Relaxed structures: BiTeI on SnS2

In the stack, the two sheets are strained by up to about 3% to share a cell.

The stack (Bi3I3S8Sn4Te3), relaxed in r2SCAN+rVV10:
21
Lattice="7.429 0 0 -3.7145 6.4337 0 0 0 24.3068" pbc="T T F"
S -0.004 2.146 7.023
S 3.714 2.143 7.024
S -1.854 5.364 7.024
S 1.858 5.359 7.024
Sn 0 0.001 8.465
Sn 3.714 0 8.471
Sn -1.855 3.216 8.469
Sn 1.856 3.217 8.468
S 1.85 1.08 9.913
S 5.567 1.065 9.917
S 0.002 4.29 9.922
S 3.725 4.288 9.906
I 2.794 0.162 13.481
I -0.924 2.32 13.477
I 2.774 4.461 13.49
Bi 0.31 0.17 15.597
Bi 4.025 2.314 15.597
Bi 0.311 4.46 15.589
Te 5.264 0.172 17.336
Te 1.549 2.313 17.336
Te -2.17 4.459 17.336
